Relaxed surfaces of GaSn7Nb10V14H2 (Cmmm)

Miller indices refer to the conventional cell with roughly a = 20.3 Å, b = 10.1 Å, c = 5.1 Å. A slab's termination, or an adsorbate's site, needn't be the most stable one. Unless it was free, the lattice is the bulk crystal's, which may come from another functional.

A (001) slab (3 Ga, 6 H, 30 Nb, 21 Sn and 42 V atoms), relaxed in PBEsol with the first 34 atoms held:
102
Lattice="10.0852 0 0 5.0426 10.0966 0 0 0 28.8625" pbc="T T F"
Ga 0 0 12.498
Sn 5.043 0 12.498
Nb 2.545 1.327 12.498
Nb 7.54 1.327 12.498
V 2.462 3.852 12.498
V 7.623 3.852 12.498
Sn 5.043 4.865 12.498
Sn 10.085 5.232 12.498
V 7.505 6.245 12.498
V 12.666 6.245 12.498
Nb 7.588 8.769 12.498
Nb 12.583 8.769 12.498
Nb 10.085 2.66 13.74
Nb 5.043 7.436 13.74
V 5.043 2.462 13.782
V 10.085 7.635 13.782
Nb 1.372 0 15.052
V 3.87 0 15.052
V 6.215 0 15.052
Nb 8.713 0 15.052
H 10.085 1.286 15.052
Sn 2.614 2.624 15.052
Sn 7.471 2.624 15.052
V 3.869 5.032 15.052
V 6.216 5.032 15.052
V 8.912 5.065 15.052
V 11.258 5.065 15.052
Sn 7.657 7.473 15.052
Sn 12.514 7.473 15.052
H 5.043 8.811 15.052
V 5.043 2.462 16.323
V 10.085 7.635 16.323
Nb 10.085 2.66 16.364
Nb 5.043 7.436 16.364
Sn 5.043 0 7.247
Sn 5.043 4.775 7.244
Sn 10.085 5.322 7.244
Ga 0 0 7.357
Nb 2.502 1.267 7.527
Nb 7.583 1.267 7.527
Nb 7.544 8.829 7.527
Nb 12.626 8.829 7.527
V 2.403 4.049 7.754
V 7.682 4.049 7.754
V 7.446 6.048 7.754
V 12.725 6.048 7.754
Nb 10.085 2.653 8.417
Nb 5.043 7.444 8.417
V 5.043 2.407 8.728
V 10.085 7.689 8.728
H 10.085 1.355 9.831
H 5.043 8.742 9.831
Nb 1.359 0 9.891
V 3.892 0 9.906
V 6.193 0 9.906
Nb 8.726 0 9.891
V 3.851 5.046 9.925
V 6.235 5.046 9.925
V 8.893 5.051 9.925
V 11.277 5.051 9.925
Sn 2.615 2.603 10.011
Sn 7.47 2.603 10.011
Sn 7.658 7.494 10.011
Sn 12.512 7.494 10.011
V 5.043 2.467 11.209
Nb 10.085 2.666 11.201
Nb 5.043 7.431 11.201
V 10.085 7.629 11.209
Sn 5.043 0 17.464
Sn 5.043 4.894 17.477
Sn 10.085 5.203 17.477
Ga 0 0 17.575
V 2.487 3.83 17.634
V 7.598 3.83 17.634
V 7.53 6.266 17.634
V 12.641 6.266 17.634
Nb 2.538 1.328 17.66
Nb 7.547 1.328 17.66
Nb 7.581 8.769 17.66
Nb 12.589 8.769 17.66
V 5.043 2.495 18.888
V 10.085 7.601 18.888
Nb 10.085 2.531 19.035
Nb 5.043 7.566 19.035
V 3.771 5.028 19.833
V 6.314 5.028 19.833
V 8.814 5.068 19.833
V 11.357 5.068 19.833
Nb 1.344 0 20.046
V 4.088 0 19.978
V 5.998 0 19.978
Nb 8.741 0 20.046
Sn 2.637 2.572 20.373
Sn 7.448 2.572 20.373
Sn 7.68 7.525 20.373
Sn 12.491 7.525 20.373
H 10.085 1.324 20.666
H 5.043 8.773 20.666
V 5.043 3.68 21.219
V 10.085 6.417 21.219
Nb 10.085 3.581 21.39
Nb 5.043 6.516 21.39

A (001) slab (3 Ga, 6 H, 30 Nb, 21 Sn and 42 V atoms), relaxed in PBEsol with the first 38 atoms held:
102
Lattice="10.0852 0 0 5.0426 10.0966 0 0 0 30.1041" pbc="T T F"
V 5.043 2.462 12.456
Nb 10.085 2.66 12.498
Nb 5.043 7.436 12.498
V 10.085 7.635 12.456
Ga 0 0 13.74
Sn 5.043 0 13.74
Nb 2.545 1.327 13.74
Nb 7.54 1.327 13.74
V 2.462 3.852 13.74
V 7.623 3.852 13.74
Sn 5.043 4.865 13.74
Sn 10.085 5.232 13.74
V 7.505 6.245 13.74
V 12.666 6.245 13.74
Nb 7.588 8.769 13.74
Nb 12.583 8.769 13.74
V 5.043 2.462 15.023
Nb 10.085 2.66 14.981
Nb 5.043 7.436 14.981
V 10.085 7.635 15.023
Nb 1.372 0 16.294
V 3.87 0 16.294
V 6.215 0 16.294
Nb 8.713 0 16.294
H 10.085 1.286 16.294
Sn 2.614 2.624 16.294
Sn 7.471 2.624 16.294
V 3.869 5.032 16.294
V 6.216 5.032 16.294
V 8.912 5.065 16.294
V 11.258 5.065 16.294
Sn 7.657 7.473 16.294
Sn 12.514 7.473 16.294
H 5.043 8.811 16.294
V 5.043 2.462 17.564
Nb 10.085 2.66 17.606
Nb 5.043 7.436 17.606
V 10.085 7.635 17.564
Nb 5.043 7.572 7.431
Sn 10.085 5.275 8.444
Sn 5.043 4.826 8.497
Sn 10.085 10.058 8.532
Ga 10.085 0.034 8.563
Nb 7.47 8.748 8.719
Nb 12.7 8.748 8.719
Nb 2.51 1.346 8.764
Nb 7.575 1.346 8.764
V 7.482 6.224 8.898
V 12.689 6.224 8.898
V 2.419 3.969 8.98
V 7.667 3.969 8.98
Nb 10.085 2.636 9.639
Nb 5.043 7.469 9.851
V 10.085 7.619 9.925
V 5.043 2.428 9.957
Nb 1.368 0.027 11.126
Nb 8.718 0.027 11.126
H 10.085 1.379 11.088
V 8.872 5.042 11.1
V 11.299 5.042 11.1
V 3.882 0.026 11.166
V 6.203 0.026 11.166
V 3.839 5.031 11.158
V 6.246 5.031 11.158
H 5.043 8.834 11.218
Sn 2.612 2.613 11.268
Sn 7.473 2.613 11.268
Sn 7.669 7.497 11.256
Sn 12.502 7.497 11.256
Sn 5.043 4.897 18.721
Sn 10.085 5.2 18.721
Sn 10.085 10.087 18.737
Ga 5.043 10.085 18.824
Nb 2.533 1.327 18.896
Nb 7.553 1.327 18.896
V 2.488 3.85 18.86
V 7.597 3.85 18.86
V 7.497 6.272 18.912
V 12.674 6.272 18.912
Nb 7.529 8.785 18.895
Nb 12.641 8.785 18.895
V 5.043 2.51 20.14
V 10.085 7.56 20.118
Nb 10.085 2.599 20.258
Nb 5.043 7.501 20.414
V 8.723 5.112 21.035
V 11.447 5.112 21.035
V 3.932 5.053 21.137
V 6.153 5.053 21.137
V 3.895 0.071 21.165
V 6.19 0.071 21.165
Nb 1.313 0.005 21.287
Nb 8.772 0.005 21.287
Sn 2.617 2.637 21.596
Sn 7.469 2.637 21.596
Sn 7.66 7.561 21.61
Sn 12.511 7.561 21.61
H 10.085 1.4 21.852
H 5.043 8.775 21.9
V 10.085 6.526 22.344
V 5.043 1.699 22.37
Nb 10.085 3.761 22.578

A (110) slab (2 Ga, 4 H, 20 Nb, 14 Sn and 28 V atoms), relaxed in PBEsol with the first 34 atoms held:
68
Lattice="5.108 0 0 0 11.2858 0 0 0 32.3434" pbc="T T F"
Sn 0 2.253 11.901
V 0 6.852 12.489
Sn 2.554 5.685 12.902
V 1.284 0.051 13.001
V 3.824 0.051 13.001
V 2.554 2.777 12.95
V 2.554 8.513 13.1
Nb 0 4.557 13.543
Sn 0 9.187 14.075
Nb 0 2.182 14.729
Sn 2.554 0.991 15.246
Nb 2.554 3.893 15.185
Nb 1.242 6.886 15.224
Nb 3.866 6.886 15.224
V 2.554 9.561 15.199
H 2.554 5.657 15.838
V 0 11.246 15.931
Ga 0 4.506 16.413
V 0 9.052 16.894
H 2.554 3.356 16.987
Nb 1.242 2.126 17.601
Nb 3.866 2.126 17.601
Nb 2.554 5.119 17.64
Sn 2.554 8.021 17.579
V 2.554 10.737 17.626
Nb 0 6.831 18.096
Sn 0 11.111 18.75
Nb 0 4.456 19.282
V 2.554 0.499 19.725
V 1.284 8.961 19.824
V 3.824 8.961 19.824
Sn 2.554 3.327 19.923
V 2.554 6.235 19.875
V 0 2.161 20.336
H 2.554 9.937 7.396
Ga 0 11.15 7.548
Sn 2.554 3.302 8.279
Nb 2.554 0.362 8.403
V 0 4.501 8.501
Nb 1.315 8.974 8.64
Nb 3.793 8.974 8.64
V 2.554 6.019 8.914
Nb 0 2.189 9.017
Sn 0 6.756 9.787
Nb 0 11.248 10.255
V 1.3 4.44 10.632
V 3.808 4.44 10.632
V 2.554 1.704 10.747
V 2.554 7.357 10.743
Sn 2.554 10.167 10.921
V 0 8.961 11.362
Sn 0 6.75 20.964
V 0 0.033 21.473
Sn 2.554 10.106 21.881
V 2.554 1.615 22.077
V 2.554 7.279 22.131
V 1.317 4.548 22.207
V 3.791 4.548 22.207
Nb 0 9.034 22.724
Sn 0 2.252 23.023
Nb 0 6.713 23.787
V 2.554 2.968 23.915
Nb 1.335 0.039 24.143
Nb 3.773 0.039 24.143
Nb 2.554 8.555 24.27
V 0 4.484 24.383
Sn 2.554 5.65 24.642
H 2.554 10.268 25.364

A (010) slab (3 Ga, 6 H, 30 Nb, 21 Sn and 42 V atoms), relaxed in PBEsol with the first 38 atoms held:
102
Lattice="5.108 0 0 0 20.1933 0 0 0 29.7086" pbc="T T F"
V 2.554 0 12.233
V 2.554 5.032 12.233
V 2.554 15.161 12.233
Nb 2.554 10.097 12.433
Sn 2.554 2.624 13.489
V 0 6.245 13.522
V 0 13.948 13.522
Sn 2.554 17.57 13.489
Nb 0 1.327 13.558
V 0 3.852 13.641
Nb 0 8.769 13.605
Nb 0 11.424 13.605
V 0 16.342 13.641
Nb 0 18.866 13.558
Sn 2.554 7.473 13.674
Sn 2.554 12.72 13.674
Nb 2.554 0 14.73
V 2.554 5.065 14.93
V 2.554 10.097 14.93
V 2.554 15.129 14.93
Ga 0 0 16.103
H 2.554 1.286 16.103
Nb 1.242 2.66 16.103
Nb 3.866 2.66 16.103
Sn 0 5.232 16.103
V 1.284 7.635 16.103
V 3.824 7.635 16.103
Sn 0 10.097 16.103
V 1.284 12.558 16.103
V 3.824 12.558 16.103
Sn 0 14.961 16.103
Nb 1.242 17.533 16.103
Nb 3.866 17.533 16.103
H 2.554 18.907 16.103
V 2.554 5.065 17.276
V 2.554 10.097 17.275
V 2.554 15.129 17.276
Nb 2.554 0 17.475
Nb 2.554 0 7.425
Sn 2.554 2.695 8.335
Sn 2.554 7.323 8.298
Sn 2.554 12.871 8.298
Sn 2.554 17.498 8.335
Nb 0 1.315 8.577
Nb 0 18.878 8.577
V 0 3.996 8.734
Nb 0 8.792 8.656
Nb 0 11.401 8.656
V 0 16.197 8.734
V 0 5.993 8.777
V 0 14.2 8.777
Nb 2.554 10.097 9.445
V 2.554 0 9.706
V 2.554 4.95 9.914
V 2.554 15.243 9.914
V 1.348 2.49 10.948
V 3.76 2.49 10.948
H 2.554 8.915 10.936
H 2.554 11.278 10.936
V 1.348 17.703 10.948
V 3.76 17.703 10.948
Nb 1.257 7.47 11.026
Nb 3.851 7.47 11.026
Nb 1.257 12.723 11.026
Nb 3.851 12.723 11.026
Sn 0 0 11.056
Ga 0 10.097 11.108
Sn 0 4.881 11.213
Sn 0 15.312 11.213
Sn 2.554 7.533 18.5
Sn 2.554 12.661 18.5
Sn 2.554 2.657 18.614
V 0 3.852 18.621
Nb 0 8.793 18.643
Nb 0 11.4 18.643
V 0 16.341 18.621
Sn 2.554 17.536 18.614
Nb 0 1.297 18.663
V 0 6.248 18.704
V 0 13.945 18.704
Nb 0 18.897 18.663
V 2.554 5.045 19.964
V 2.554 15.148 19.964
V 2.554 0 20.076
Nb 2.554 10.097 20.128
V 1.324 2.485 20.984
V 3.784 2.485 20.984
V 1.324 17.708 20.984
V 3.784 17.708 20.984
Nb 1.294 7.452 21.052
Nb 3.814 7.452 21.052
Ga 0 10.097 21.073
Nb 1.294 12.741 21.052
Nb 3.814 12.741 21.052
Sn 0 0 21.342
Sn 0 4.894 21.285
Sn 0 15.299 21.285
H 2.554 8.866 21.681
H 2.554 11.327 21.681
V 2.554 0 22.086
V 2.554 4.153 22.124
V 2.554 16.04 22.124

A (100) slab (2 Ga, 4 H, 20 Nb, 14 Sn and 28 V atoms), relaxed in PBEsol with the first 34 atoms held:
68
Lattice="5.108 0 0 0 10.0852 0 0 0 33.839" pbc="T T F"
Nb 1.242 0 12.365
Nb 3.866 0 12.365
Sn 2.554 2.614 12.401
Sn 2.554 7.471 12.401
V 1.284 5.043 12.563
V 3.824 5.043 12.563
H 2.554 0 13.739
Nb 0 2.545 13.698
Nb 0 7.54 13.698
Ga 0 0 15.025
Nb 2.554 1.372 15.025
V 2.554 3.87 15.025
Sn 0 5.043 15.025
V 2.554 6.215 15.025
Nb 2.554 8.713 15.025
H 2.554 0 16.311
Nb 0 2.545 16.352
Nb 0 7.54 16.352
V 1.284 5.043 17.487
V 3.824 5.043 17.487
Sn 2.554 2.614 17.649
Sn 2.554 7.471 17.649
Nb 1.242 0 17.685
Nb 3.866 0 17.685
V 0 2.462 18.877
V 0 7.623 18.877
Sn 0 5.043 19.89
V 2.554 1.173 20.09
V 2.554 3.869 20.057
V 2.554 6.216 20.057
V 2.554 8.912 20.09
Sn 0 0 20.257
V 0 2.581 21.27
V 0 7.505 21.27
Sn 2.554 2.544 7.312
Sn 2.554 7.542 7.312
V 1.605 0 7.732
V 3.503 0 7.732
Nb 1.249 5.043 7.692
Nb 3.86 5.043 7.692
V 0 2.612 8.726
V 0 7.473 8.726
Sn 0 0 9.852
V 2.554 1.282 9.892
V 2.554 3.829 9.926
V 2.554 6.256 9.926
V 2.554 8.804 9.892
Sn 0 5.043 10.197
V 0 2.484 11.132
V 0 7.601 11.132
Sn 2.554 2.457 22.46
Nb 1.245 5.043 22.47
Nb 3.863 5.043 22.47
Sn 2.554 7.628 22.46
V 1.323 0 22.711
V 3.785 0 22.711
Nb 0 2.495 23.866
H 2.554 5.043 23.872
Nb 0 7.59 23.866
V 2.554 1.192 24.874
V 2.554 8.894 24.874
Ga 0 5.043 24.983
Nb 2.554 3.69 25.193
Nb 2.554 6.395 25.193
Sn 0 0 25.345
Nb 0 2.7 26.303
Nb 0 7.385 26.303
H 2.554 5.043 26.671

A (201) slab (3 Ga, 6 H, 30 Nb, 21 Sn and 42 V atoms), relaxed in PBEsol with the first 34 atoms held:
102
Lattice="10.0852 0 0 5.0426 11.3152 0 0 0 27.85" pbc="T T F"
Sn 2.614 5.8 11.948
Sn 7.471 5.8 11.948
Nb 2.545 1.122 12.443
Nb 7.54 1.122 12.443
Nb 5.043 10.687 12.949
Sn 5.043 2.306 13.042
Ga 10.085 2.306 13.042
V 5.043 5.082 13.008
V 3.869 7.949 13.035
V 6.216 7.949 13.035
V 8.912 7.978 13.05
V 11.258 7.978 13.05
Nb 10.085 5.24 13.136
V 10.085 10.845 13.077
Nb 2.545 3.49 13.642
Nb 7.54 3.49 13.642
Sn 7.657 10.127 14.137
Sn 12.514 10.127 14.137
H 10.085 0.005 14.741
V 7.623 5.743 14.781
V 12.547 5.743 14.781
Sn 5.043 6.647 15.238
Nb 1.372 1.153 15.321
V 3.87 1.153 15.321
V 6.215 1.153 15.321
Nb 8.713 1.153 15.321
V 5.043 3.923 15.299
Nb 5.043 9.502 15.292
V 10.085 9.698 15.344
Nb 10.085 4.119 15.351
Sn 10.085 6.975 15.404
H 10.085 2.301 15.902
V 7.505 7.878 15.862
V 12.666 7.878 15.862
Sn 7.444 8.14 7.355
Sn 12.726 8.14 7.355
Nb 2.427 3.448 8.06
Nb 7.658 3.448 8.06
Nb 10.085 1.813 8.287
Sn 5.043 4.706 8.342
Ga 10.085 4.643 8.448
Nb 10.085 7.769 8.427
V 5.043 7.57 8.554
V 6.09 10.142 8.628
V 14.081 10.142 8.628
V 5.043 2.005 8.836
V 8.798 10.07 8.8
V 11.373 10.07 8.8
Nb 7.597 5.8 9.052
Nb 12.573 5.8 9.052
Sn 2.576 1.074 9.522
Sn 7.51 1.074 9.522
H 10.085 2.326 10.046
V 7.614 8.029 10.202
V 12.557 8.029 10.202
Nb 10.085 0.537 10.693
V 5.043 0.636 10.712
V 3.884 3.452 10.696
V 6.202 3.452 10.696
Nb 8.713 3.467 10.723
Nb 11.458 3.467 10.723
V 5.043 6.241 10.689
Nb 10.085 6.374 10.695
Sn 5.043 8.934 10.823
Sn 10.085 9.179 10.961
H 10.085 4.593 11.349
V 7.525 10.201 11.289
V 12.645 10.201 11.289
Sn 2.617 3.481 16.49
Sn 7.468 3.481 16.49
Nb 7.567 10.143 16.999
Nb 12.604 10.143 16.999
Sn 5.043 0.099 17.428
Ga 10.085 0.032 17.568
Nb 5.043 8.476 17.635
V 10.085 8.599 17.618
V 5.043 2.856 17.706
Nb 10.085 2.894 17.737
V 3.885 5.632 17.685
V 6.2 5.632 17.685
V 8.908 5.692 17.697
V 11.262 5.692 17.697
Nb 2.527 1.188 18.353
Nb 7.559 1.188 18.353
Sn 7.629 7.89 18.719
Sn 12.541 7.89 18.719
V 2.516 3.63 19.215
V 7.569 3.63 19.215
V 10.085 7.063 19.487
V 9.066 10.214 19.581
V 11.105 10.214 19.581
V 5.043 1.507 19.668
Nb 5.043 7.101 19.828
Nb 6.301 10.164 19.762
Nb 13.87 10.164 19.762
Nb 10.085 1.553 19.897
V 2.569 5.483 19.931
V 7.516 5.483 19.931
Sn 5.043 4.28 20.172
Sn 10.085 4.461 20.238
H 5.043 8.921 20.799
H 5.043 11.192 20.951

A (111) slab (3 Ga, 6 H, 30 Nb, 21 Sn and 42 V atoms), relaxed in PBEsol with the first 36 atoms held:
102
Lattice="11.305 0 0 -4.4985 10.3505 0 0 0 27.8531" pbc="T T F"
Sn 2.308 6.107 11.573
Nb 4.578 2.045 11.835
Nb -0.07 0.638 12.039
V -2.298 5.795 12.046
V 7.386 3.155 12.069
Sn -1.178 3.321 12.069
Nb 1.747 3.354 12.087
V 4.504 4.515 12.354
H -3.345 9.598 12.361
Sn 6.807 0.502 12.644
H 1.154 1.756 12.927
V 4.61 6.838 12.933
Nb 2.378 0.365 13.249
V 0.107 5.559 13.242
Sn -1.013 8.033 13.218
Nb 7.368 7.999 13.2
V 1.728 8.199 13.219
Nb 4.536 9.309 13.452
Sn 6.807 5.247 13.715
Nb 9.035 1.548 14.037
V 4.607 0.117 14.35
V 6.227 2.651 14.303
V 2.201 5.325 14.276
Nb 0.561 2.839 14.371
Sn 3.486 2.801 14.373
V 9.109 4.002 14.629
Ga 0 0 14.866
V -2.302 6.349 15.104
Sn 3.321 7.55 15.359
Nb 6.246 7.512 15.361
V 0.58 7.7 15.43
V 2.2 10.234 15.383
V 4.606 5.025 15.457
Nb -2.228 8.803 15.696
Sn 0 5.104 16.018
Nb 2.27 1.042 16.28
H 4.935 2.774 7.134
H 3.383 0.463 7.441
Sn 1.283 4.536 7.375
Nb 6.872 3.087 7.613
Nb 4.305 4.66 7.736
Nb 2.025 1.851 7.846
V -1.409 4.087 8.024
Sn 9.055 1.359 8.123
V 6.954 5.232 8.107
V 0.228 6.865 8.224
Sn 1.404 9.328 8.562
Nb 4.465 1.566 8.7
V 6.593 7.631 8.74
Nb -1.475 9.318 8.681
V 2.27 6.688 8.928
V 4.157 9.015 8.912
Nb 6.857 10.191 9.074
Sn -2.197 6.402 9.267
Nb 0 2.448 9.573
V 4.542 6.366 9.718
V 8.504 3.687 9.816
Nb 2.867 3.759 9.755
V 6.844 1.233 9.938
Sn 5.724 3.83 10.055
V 0.083 5.02 10.056
Ga 2.289 1.035 10.454
V 0.122 7.488 10.576
V 8.982 0.812 10.914
Nb -2.763 8.614 10.859
V 2.891 8.74 10.892
V 6.936 6.058 10.989
Sn 5.623 8.533 11.036
Nb 0.028 9.871 11.172
Sn 7.848 2.29 16.449
V 6.703 4.757 16.504
Nb 4.444 9.996 16.524
V 5.095 2.177 16.574
Nb -0.58 2.32 16.631
H 5.709 8.64 16.804
V 2.174 3.45 16.918
Sn 0.059 9.842 16.972
H 10.121 0.754 17.546
V 2.232 5.891 17.514
Sn 8.004 7.003 17.505
V 9.067 4.498 17.628
Nb 5.071 7.069 17.748
V -0.571 7.182 17.68
Nb 6.92 9.709 17.796
Nb 2.226 8.349 18.048
Sn 4.548 4.291 18.212
Nb 6.682 0.65 18.477
V 3.788 1.571 18.517
V -0.104 4.333 18.692
V -2.019 9.351 18.719
Nb 9.31 1.828 18.934
V 6.939 3.076 18.857
Sn 1.089 1.709 19.081
V 2.092 4.233 19.267
Ga 4.464 9.358 19.275
V 6.793 5.562 19.397
V -0.248 9.061 19.531
V -1.88 6.814 19.711
Nb 3.724 6.614 19.808
Nb 6.849 7.839 19.925
Sn 0.87 6.592 20.068
Sn 8.95 4.216 20.422
